Relaxed surfaces of YCoPO (P4/nmm)

Miller indices refer to the conventional cell with roughly a = 3.8 Å, c = 7.9 Å. A slab's termination, or an adsorbate's site, needn't be the most stable one. Unless it was free, the lattice is the bulk crystal's, which may come from another functional.

A (102) slab (8 Co, 8 O, 8 P and 8 Y atoms, net moment 1.2 μB), relaxed in RPBE:
32
Lattice="3.872 0 0 0 11.1468 0 0 0 25.0476" pbc="T T F"
O 0.968 3.56 7.571
Co 0.968 9.121 8.085
P 0.968 6.959 8.249
P 2.904 9.976 8.227
Y 0.968 1.413 8.346
Y 2.904 4.337 8.368
O 2.904 2.226 9.016
Co 2.904 7.722 9.066
Co 0.968 6.428 10.416
O 0.968 0.926 10.466
P 0.968 4.275 11.028
Y 0.968 9.872 11.018
P 2.904 7.226 11.19
Y 2.904 1.727 11.272
Co 2.904 5.09 11.79
O 2.904 10.692 11.804
Co 0.968 3.752 13.221
O 0.968 9.298 13.204
Y 0.968 7.116 13.737
P 0.968 1.616 13.822
P 2.904 4.567 13.984
Y 2.904 10.118 13.988
O 2.904 7.918 14.543
Co 2.904 2.414 14.596
Co 0.968 1.119 15.947
O 0.968 6.618 15.994
Y 0.968 4.507 16.642
Y 2.904 7.43 16.663
P 2.904 1.884 16.762
P 0.968 10.015 16.78
Co 2.904 10.87 16.93
O 2.904 5.284 17.44

A (102) slab with N added as an adsorbate (16 Co, 1 N, 16 O, 16 P and 16 Y atoms, net moment 2.5 μB), relaxed in RPBE with the first 32 atoms held:
65
Lattice="7.744 0 0 0 11.1468 0 0 0 25.0476" pbc="T T F"
O 0.968 3.56 6.321
O 4.84 3.56 6.321
Co 0.968 9.121 6.835
Co 4.84 9.121 6.835
P 0.968 6.959 6.999
P 4.84 6.959 6.999
P 2.904 9.976 6.977
P 6.776 9.976 6.977
Y 0.968 1.413 7.096
Y 4.84 1.413 7.096
Y 2.904 4.337 7.118
Y 6.776 4.337 7.118
O 2.904 2.226 7.766
O 6.776 2.226 7.766
Co 2.904 7.722 7.816
Co 6.776 7.722 7.816
O 0.968 0.926 9.216
O 4.84 0.926 9.216
Co 0.968 6.428 9.166
Co 4.84 6.428 9.166
P 0.968 4.275 9.778
P 4.84 4.275 9.778
Y 0.968 9.872 9.768
Y 4.84 9.872 9.768
P 2.904 7.226 9.94
P 6.776 7.226 9.94
Y 2.904 1.727 10.022
Y 6.776 1.727 10.022
Co 2.904 5.09 10.54
Co 6.776 5.09 10.54
O 2.904 10.692 10.554
O 6.776 10.692 10.554
O 0.968 9.268 11.949
Co 0.968 3.756 11.954
Co 4.84 3.777 11.97
O 4.84 9.326 11.986
P 0.968 1.622 12.542
P 4.84 1.63 12.525
Y 4.84 7.124 12.491
Y 0.968 7.133 12.648
P 2.886 4.582 12.719
P 6.795 4.582 12.719
Y 2.882 10.112 12.751
Y 6.798 10.112 12.751
Co 2.9 2.436 13.301
Co 6.78 2.436 13.301
O 2.94 7.943 13.38
O 6.741 7.943 13.38
Co 4.84 1.206 14.633
O 4.84 6.399 14.622
Co 0.968 1.201 14.688
O 0.968 6.644 14.878
P 0.968 10.16 15.32
Y 4.84 4.381 15.44
Y 0.968 4.519 15.444
P 2.919 1.952 15.472
P 6.761 1.952 15.472
Y 3.045 7.322 15.534
Y 6.635 7.322 15.534
Co 2.939 10.976 15.699
Co 6.741 10.976 15.699
P 4.84 10.082 16.13
O 2.931 5.194 16.244
O 6.75 5.194 16.244
N 4.84 8.51 16.506

A (102) slab with O added as an adsorbate (16 Co, 17 O, 16 P and 16 Y atoms, net moment 2.8 μB), relaxed in RPBE with the first 32 atoms held:
65
Lattice="7.744 0 0 0 11.1468 0 0 0 25.0476" pbc="T T F"
O 0.968 3.56 6.321
O 4.84 3.56 6.321
Co 0.968 9.121 6.835
Co 4.84 9.121 6.835
P 0.968 6.959 6.999
P 4.84 6.959 6.999
P 2.904 9.976 6.977
P 6.776 9.976 6.977
Y 0.968 1.413 7.096
Y 4.84 1.413 7.096
Y 2.904 4.337 7.118
Y 6.776 4.337 7.118
O 2.904 2.226 7.766
O 6.776 2.226 7.766
Co 2.904 7.722 7.816
Co 6.776 7.722 7.816
O 0.968 0.926 9.216
O 4.84 0.926 9.216
Co 0.968 6.428 9.166
Co 4.84 6.428 9.166
P 0.968 4.275 9.778
P 4.84 4.275 9.778
Y 0.968 9.872 9.768
Y 4.84 9.872 9.768
P 2.904 7.226 9.94
P 6.776 7.226 9.94
Y 2.904 1.727 10.022
Y 6.776 1.727 10.022
Co 2.904 5.09 10.54
Co 6.776 5.09 10.54
O 2.904 10.692 10.554
O 6.776 10.692 10.554
Co 4.84 3.747 11.953
Co 0.968 3.763 11.966
O 0.968 9.325 11.988
O 4.84 9.275 11.952
P 0.968 1.623 12.54
P 4.84 1.613 12.549
Y 0.968 7.117 12.467
Y 4.84 7.128 12.595
P 2.92 4.571 12.721
P 6.76 4.571 12.721
Y 2.924 10.119 12.744
Y 6.757 10.119 12.744
Co 2.914 2.42 13.318
Co 6.767 2.42 13.318
O 2.874 7.938 13.36
O 6.807 7.938 13.36
O 0.968 6.44 14.624
Co 0.968 1.205 14.654
Co 4.84 1.16 14.7
O 4.84 6.644 14.844
Y 0.968 4.395 15.394
Y 4.84 4.504 15.405
P 4.84 10.117 15.377
P 2.892 1.936 15.489
P 6.788 1.936 15.489
Y 2.797 7.33 15.487
Y 6.883 7.33 15.487
Co 2.878 10.94 15.706
Co 6.802 10.94 15.706
P 0.968 10.149 16.14
O 2.882 5.217 16.211
O 6.798 5.217 16.211
O 0.968 8.521 16.426

A (102) slab (16 Co, 16 O, 16 P and 16 Y atoms, net moment 3.3 μB), relaxed in RPBE with the first 32 atoms held:
64
Lattice="7.744 0 0 0 11.1468 0 0 0 25.0476" pbc="T T F"
O 0.968 3.56 6.321
O 4.84 3.56 6.321
Co 0.968 9.121 6.835
Co 4.84 9.121 6.835
P 0.968 6.959 6.999
P 4.84 6.959 6.999
P 2.904 9.976 6.977
P 6.776 9.976 6.977
Y 0.968 1.413 7.096
Y 4.84 1.413 7.096
Y 2.904 4.337 7.118
Y 6.776 4.337 7.118
O 2.904 2.226 7.766
O 6.776 2.226 7.766
Co 2.904 7.722 7.816
Co 6.776 7.722 7.816
O 0.968 0.926 9.216
O 4.84 0.926 9.216
Co 0.968 6.428 9.166
Co 4.84 6.428 9.166
P 0.968 4.275 9.778
P 4.84 4.275 9.778
Y 0.968 9.872 9.768
Y 4.84 9.872 9.768
P 2.904 7.226 9.94
P 6.776 7.226 9.94
Y 2.904 1.727 10.022
Y 6.776 1.727 10.022
Co 2.904 5.09 10.54
Co 6.776 5.09 10.54
O 2.904 10.692 10.554
O 6.776 10.692 10.554
Co 0.968 3.759 11.969
Co 4.84 3.758 11.969
O 0.968 9.306 11.958
O 4.84 9.301 11.951
Y 0.968 7.123 12.486
Y 4.84 7.121 12.488
P 0.968 1.62 12.571
P 4.84 1.619 12.569
P 2.904 4.575 12.737
P 6.776 4.575 12.737
Y 2.907 10.126 12.738
Y 6.774 10.126 12.738
Co 2.904 2.423 13.345
Co 6.776 2.423 13.345
O 2.903 7.926 13.294
O 6.777 7.926 13.294
Co 0.968 1.127 14.699
Co 4.84 1.123 14.696
O 0.968 6.628 14.745
O 4.84 6.623 14.743
Y 0.968 4.516 15.39
Y 4.84 4.514 15.391
Y 2.905 7.437 15.413
Y 6.776 7.437 15.413
P 2.905 1.899 15.507
P 6.775 1.899 15.507
P 4.84 10.02 15.514
P 0.968 10.025 15.561
Co 2.904 10.881 15.682
Co 6.776 10.881 15.682
O 2.904 5.293 16.191
O 6.777 5.293 16.191
